Relaxed structures: Pm-3m NdCd(111) on R3m Sb2TeSe2(0001)

4 cells of NdCd(111) on 7 of Sb2TeSe2(0001), with [1-10] along [41-50]; the film is strained by +0.7% and +0.7% in the plane and −0.4% along its normal. The learned potential PET-MAD placed the film on the substrate, for up to three pairs of terminations. DFT then relaxed up to 6 Å on each side of the interface, with the rest of the substrate held and the rest of the film rigid, and the same atoms of each slab alone.

The interface (24 Cd, 24 Nd, 42 Sb, 42 Se and 21 Te atoms), relaxed in r2SCAN+rVV10:
153
Lattice="-2.0567 10.6871 0 -8.227 -7.1247 0 0 0 56" pbc="T T F"
Se -8.222 -4.75 7.1
Se -6.165 -1.188 7.1
Se -2.052 -1.188 7.1
Se -8.222 2.375 7.1
Se -4.108 2.375 7.1
Se -6.165 5.937 7.1
Se -2.052 5.937 7.1
Sb -6.168 -3.563 8.595
Sb -8.225 0 8.595
Sb -4.111 0 8.595
Sb -10.281 3.562 8.595
Sb -6.168 3.562 8.595
Sb -2.054 3.562 8.595
Sb -4.111 7.124 8.595
Se -8.221 -2.372 10.426
Se -4.108 -2.373 10.426
Se -6.165 1.19 10.426
Se -2.051 1.19 10.426
Se -8.221 4.752 10.426
Se -4.108 4.752 10.426
Se -2.051 8.315 10.426
Sb -8.227 -4.75 12.275
Sb -6.17 -1.188 12.275
Sb -2.057 -1.188 12.275
Sb -8.227 2.375 12.275
Sb -4.114 2.375 12.275
Sb -6.17 5.937 12.275
Sb -2.057 5.937 12.275
Te -6.17 -3.562 14.044
Te -8.227 0 14.044
Te -4.114 0 14.044
Te 0 0 14.044
Te -6.17 3.562 14.044
Te -2.057 3.562 14.044
Te -4.114 7.125 14.044
Se -8.227 -2.375 17.032
Se -4.114 -2.375 17.032
Se -6.17 1.187 17.032
Se -2.057 1.188 17.032
Se -8.227 4.75 17.032
Se -4.114 4.75 17.032
Se -2.057 8.312 17.032
Sb -8.227 -4.75 18.539
Sb -6.17 -1.188 18.539
Sb -2.057 -1.188 18.539
Sb -8.227 2.375 18.539
Sb -4.114 2.375 18.539
Sb -6.17 5.937 18.539
Sb -2.057 5.937 18.539
Se -6.17 -3.562 20.346
Se -8.227 0 20.346
Se -4.114 0 20.346
Se 0 0 20.346
Se -6.17 3.562 20.346
Se -2.057 3.562 20.346
Se -4.114 7.125 20.346
Sb -8.227 -2.375 22.193
Sb -4.114 -2.375 22.193
Sb -6.17 1.187 22.193
Sb -2.057 1.188 22.193
Sb -8.227 4.75 22.193
Sb -4.114 4.75 22.193
Sb -2.057 8.312 22.193
Te -8.227 -4.75 23.963
Te -6.17 -1.188 23.963
Te -2.057 -1.188 23.963
Te -8.227 2.375 23.963
Te -4.114 2.375 23.963
Te -6.17 5.937 23.963
Te -2.057 5.937 23.963
Se -6.17 -3.562 26.951
Se -8.227 0 26.951
Se -4.114 0 26.951
Se 0 0 26.951
Se -6.17 3.562 26.951
Se -2.057 3.562 26.951
Se -4.114 7.125 26.951
Sb -8.227 -2.375 28.458
Sb -4.114 -2.375 28.458
Sb -6.17 1.187 28.458
Sb -2.057 1.188 28.458
Sb -8.227 4.75 28.458
Sb -4.114 4.75 28.458
Sb -2.057 8.312 28.458
Se -8.108 2.359 30.061
Se -6.109 5.925 30.176
Se -8.202 -4.685 30.348
Se -2.251 -1.191 30.311
Se -4.101 2.328 30.336
Se -6.325 -1.155 30.408
Se -2.164 6.026 30.445
Sb -4.031 0.062 31.802
Sb -9.93 3.081 31.95
Sb -1.628 3.765 31.977
Sb -5.565 -3.994 32.145
Sb -1.788 7.409 32.917
Sb -7.688 -1.482 32.97
Sb -7.606 4.083 33.336
Te -1.792 0.923 33.524
Te -3.631 -2.635 33.816
Te -3.988 4.21 34.776
Te -6.938 -4.944 35.304
Te -9.35 1.983 35.829
Te -5.083 0.853 35.89
Nd -3.418 7.018 35.854
Te -8.901 -1.942 35.95
Nd -5.662 -2.154 36.15
Nd -1.965 2.177 36.245
Nd -6.645 3.554 36.343
Cd -2.861 -1.302 37.891
Cd -7.821 0.524 37.943
Cd -3.851 4.316 37.998
Cd -6.812 -4.886 38.177
Nd -10.037 2.77 38.797
Nd -8.879 -2.378 38.973
Nd -4.807 1.124 38.975
Nd -5.824 6.616 38.995
Cd -1.657 1.699 39.735
Cd -6.947 3.587 39.762
Cd -5.815 -1.806 39.866
Cd -2.77 7.027 39.872
Nd -7.896 0.6 41.139
Nd -3.812 4.063 41.116
Nd -6.905 -4.832 41.218
Nd -2.728 -1.178 41.174
Cd -8.937 -2.423 42.12
Cd -4.824 1.14 42.12
Cd -9.966 2.921 42.12
Cd -5.852 6.483 42.12
Nd -5.852 -1.829 43.219
Nd -1.739 1.733 43.219
Nd -6.881 3.515 43.219
Nd -2.767 7.077 43.219
Cd -6.88 -4.794 44.447
Cd -2.767 -1.232 44.447
Cd -7.909 0.55 44.447
Cd -3.795 4.112 44.447
Nd -8.943 -2.424 45.46
Nd -4.83 1.139 45.46
Nd -9.972 2.92 45.46
Nd -5.858 6.482 45.46
Cd -5.861 -1.832 46.864
Cd -1.748 1.73 46.864
Cd -6.889 3.512 46.864
Cd -2.776 7.074 46.864
Nd -6.89 -4.803 47.797
Nd -2.776 -1.24 47.797
Nd -7.918 0.541 47.797
Nd -3.805 4.104 47.797
Cd -8.944 -2.429 48.617
Cd -4.83 1.134 48.617
Cd -9.972 2.915 48.617
Cd -5.859 6.477 48.617

The strained slab of Pm-3m NdCd(111) alone (24 Cd and 24 Nd atoms), relaxed in r2SCAN+rVV10:
48
Lattice="-2.0567 10.6871 0 -8.227 -7.1247 0 0 0 25.6" pbc="T T F"
Nd -5.928 -1.899 7.035
Nd -1.786 1.698 7.04
Nd -6.926 3.452 7.048
Nd -2.807 6.99 7.033
Cd -6.931 -4.87 7.945
Cd -2.818 -1.302 7.884
Cd -7.96 0.495 7.924
Cd -3.851 4.042 7.953
Nd -8.97 -2.435 9.115
Nd -4.853 1.093 9.088
Nd -10.029 2.888 9.085
Nd -5.885 6.486 9.078
Cd -5.878 -1.837 10.207
Cd -1.77 1.734 10.198
Cd -6.916 3.517 10.196
Cd -2.81 7.073 10.202
Nd -6.914 -4.803 11.305
Nd -2.801 -1.234 11.323
Nd -7.945 0.548 11.293
Nd -3.837 4.105 11.303
Cd -8.979 -2.433 12.349
Cd -4.865 1.129 12.349
Cd -10.007 2.91 12.349
Cd -5.894 6.473 12.349
Nd -5.894 -1.839 13.448
Nd -1.78 1.723 13.448
Nd -6.922 3.504 13.448
Nd -2.809 7.066 13.448
Cd -6.922 -4.804 14.676
Cd -2.808 -1.242 14.676
Cd -7.95 0.539 14.676
Cd -3.837 4.102 14.676
Nd -8.985 -2.434 15.688
Nd -4.871 1.128 15.688
Nd -10.013 2.909 15.688
Nd -5.9 6.472 15.688
Cd -5.903 -1.842 17.092
Cd -1.789 1.72 17.092
Cd -6.931 3.501 17.092
Cd -2.817 7.064 17.092
Nd -6.931 -4.813 18.026
Nd -2.818 -1.251 18.026
Nd -7.96 0.531 18.026
Nd -3.846 4.093 18.026
Cd -8.985 -2.439 18.845
Cd -4.872 1.123 18.845
Cd -10.014 2.904 18.845
Cd -5.9 6.467 18.845

The interface (24 Cd, 24 Nd, 42 Sb, 42 Se and 21 Te atoms), relaxed in r2SCAN+rVV10:
153
Lattice="-2.0567 10.6871 0 -8.227 -7.1247 0 0 0 56" pbc="T T F"
Se -8.222 -4.75 7.359
Se -6.165 -1.188 7.359
Se -2.052 -1.188 7.359
Se -8.222 2.375 7.359
Se -4.108 2.375 7.359
Se -6.165 5.937 7.359
Se -2.052 5.937 7.359
Sb -6.168 -3.563 8.855
Sb -8.225 0 8.855
Sb -4.111 0 8.855
Sb -10.281 3.562 8.855
Sb -6.168 3.562 8.855
Sb -2.054 3.562 8.855
Sb -4.111 7.124 8.855
Se -8.221 -2.372 10.685
Se -4.108 -2.373 10.685
Se -6.165 1.19 10.685
Se -2.051 1.19 10.685
Se -8.221 4.752 10.685
Se -4.108 4.752 10.685
Se -2.051 8.315 10.685
Sb -8.227 -4.75 12.534
Sb -6.17 -1.188 12.534
Sb -2.057 -1.188 12.534
Sb -8.227 2.375 12.534
Sb -4.114 2.375 12.534
Sb -6.17 5.937 12.534
Sb -2.057 5.937 12.534
Te -6.17 -3.562 14.303
Te -8.227 0 14.303
Te -4.114 0 14.303
Te 0 0 14.303
Te -6.17 3.562 14.303
Te -2.057 3.562 14.303
Te -4.114 7.125 14.303
Se -8.227 -2.375 17.292
Se -4.114 -2.375 17.292
Se -6.17 1.187 17.292
Se -2.057 1.188 17.292
Se -8.227 4.75 17.292
Se -4.114 4.75 17.292
Se -2.057 8.312 17.292
Sb -8.227 -4.75 18.799
Sb -6.17 -1.188 18.799
Sb -2.057 -1.188 18.799
Sb -8.227 2.375 18.799
Sb -4.114 2.375 18.799
Sb -6.17 5.937 18.799
Sb -2.057 5.937 18.799
Se -6.17 -3.562 20.605
Se -8.227 0 20.605
Se -4.114 0 20.605
Se 0 0 20.605
Se -6.17 3.562 20.605
Se -2.057 3.562 20.605
Se -4.114 7.125 20.605
Sb -8.227 -2.375 22.453
Sb -4.114 -2.375 22.453
Sb -6.17 1.187 22.453
Sb -2.057 1.188 22.453
Sb -8.227 4.75 22.453
Sb -4.114 4.75 22.453
Sb -2.057 8.312 22.453
Te -8.227 -4.75 24.222
Te -6.17 -1.188 24.222
Te -2.057 -1.188 24.222
Te -8.227 2.375 24.222
Te -4.114 2.375 24.222
Te -6.17 5.937 24.222
Te -2.057 5.937 24.222
Se -6.17 -3.562 27.211
Se -8.227 0 27.211
Se -4.114 0 27.211
Se 0 0 27.211
Se -6.17 3.562 27.211
Se -2.057 3.562 27.211
Se -4.114 7.125 27.211
Sb -8.227 -2.375 28.717
Sb -4.114 -2.375 28.717
Sb -6.17 1.187 28.717
Sb -2.057 1.188 28.717
Sb -8.227 4.75 28.717
Sb -4.114 4.75 28.717
Sb -2.057 8.312 28.717
Se -4.087 2.473 30.506
Se -6.212 5.864 30.53
Se -1.992 5.851 30.505
Se -1.986 -1.181 30.612
Se -6.276 -1.113 30.59
Se -8.264 2.375 30.646
Se -8.247 -4.712 30.672
Sb -2.017 3.541 32.084
Sb -8.211 -0.117 32.324
Sb -6.264 3.676 32.305
Sb -4.175 -0.124 32.403
Sb -0.056 0.045 32.401
Sb -4.205 7.119 32.507
Sb -4.797 -2.807 33.176
Te -6.216 1.154 34.193
Te -8.236 4.741 34.302
Te -2.178 8.335 34.329
Te -8.374 -2.408 34.369
Te -2.116 1.163 34.365
Te -4.276 4.751 34.402
Te -4.312 -2.032 35.908
Cd -8.221 2.636 36.474
Cd -7.293 -4.105 36.6
Cd -4.26 1.072 36.637
Nd -7.103 -0.622 36.675
Cd -3.163 6.589 36.65
Nd -1.442 -0.929 36.811
Nd -2.215 3.534 36.758
Nd -6.344 5.517 36.764
Cd -5.407 2.928 38.491
Cd -8.219 -5.889 38.607
Cd -9.483 -0.566 38.708
Cd -4.2 -2.282 38.802
Nd -7.433 -2.927 39.603
Nd -3.167 0.776 39.622
Nd -8.372 2.377 39.571
Nd -4.233 5.85 39.598
Cd -6.248 0.015 40.336
Cd -3.248 8.907 40.448
Cd -7.385 5.391 40.472
Cd -2.18 3.64 40.755
Nd -8.37 -5.9 41.797
Nd -4.256 -2.338 41.797
Nd -9.398 -0.557 41.797
Nd -5.285 3.006 41.797
Cd -7.341 -2.932 42.897
Cd -3.228 0.631 42.897
Cd -8.37 2.412 42.897
Cd -4.256 5.974 42.897
Nd -6.313 0.032 44.062
Nd -2.2 3.594 44.062
Nd -7.342 5.376 44.062
Nd -3.228 8.938 44.062
Cd -8.374 -5.903 45.253
Cd -4.26 -2.34 45.253
Cd -9.402 -0.559 45.253
Cd -5.288 3.003 45.253
Nd -7.342 -2.941 46.36
Nd -3.228 0.622 46.36
Nd -8.37 2.403 46.36
Nd -4.257 5.965 46.36
Cd -6.312 0.032 47.437
Cd -2.199 3.594 47.437
Cd -7.341 5.376 47.437
Cd -3.227 8.938 47.437
Nd -8.367 -5.911 48.493
Nd -4.253 -2.348 48.493
Nd -9.395 -0.567 48.493
Nd -5.282 2.995 48.493

The strained slab of Pm-3m NdCd(111) alone (24 Cd and 24 Nd atoms), relaxed in r2SCAN+rVV10:
48
Lattice="-2.0567 10.6871 0 -8.227 -7.1247 0 0 0 25.6" pbc="T T F"
Cd -7.34 -2.918 6.948
Cd -8.375 2.439 6.945
Cd -4.259 5.999 6.936
Cd -3.23 0.657 6.953
Nd -6.319 0.064 7.851
Nd -2.201 3.635 7.857
Nd -7.334 5.405 7.862
Nd -3.228 8.966 7.857
Cd -8.371 -5.871 8.699
Cd -4.259 -2.305 8.716
Cd -9.396 -0.526 8.732
Cd -5.281 3.026 8.719
Nd -7.345 -2.926 10.016
Nd -3.225 0.642 10.018
Nd -8.376 2.431 10.017
Nd -4.266 5.985 10.014
Cd -6.317 0.05 11.103
Cd -2.203 3.616 11.11
Cd -7.343 5.395 11.116
Cd -3.23 8.952 11.11
Nd -8.371 -5.886 12.151
Nd -4.258 -2.323 12.151
Nd -9.399 -0.542 12.151
Nd -5.286 3.021 12.151
Cd -7.343 -2.917 13.25
Cd -3.229 0.645 13.25
Cd -8.371 2.427 13.25
Cd -4.258 5.989 13.25
Nd -6.315 0.047 14.415
Nd -2.201 3.609 14.415
Nd -7.343 5.39 14.415
Nd -3.23 8.953 14.415
Cd -8.375 -5.888 15.607
Cd -4.261 -2.325 15.607
Cd -9.403 -0.544 15.607
Cd -5.29 3.018 15.607
Nd -7.343 -2.926 16.713
Nd -3.23 0.637 16.713
Nd -8.371 2.418 16.713
Nd -4.258 5.98 16.713
Cd -6.313 0.047 17.791
Cd -2.2 3.609 17.791
Cd -7.342 5.39 17.791
Cd -3.228 8.953 17.791
Nd -8.368 -5.896 18.846
Nd -4.255 -2.333 18.846
Nd -9.397 -0.552 18.846
Nd -5.283 3.01 18.846
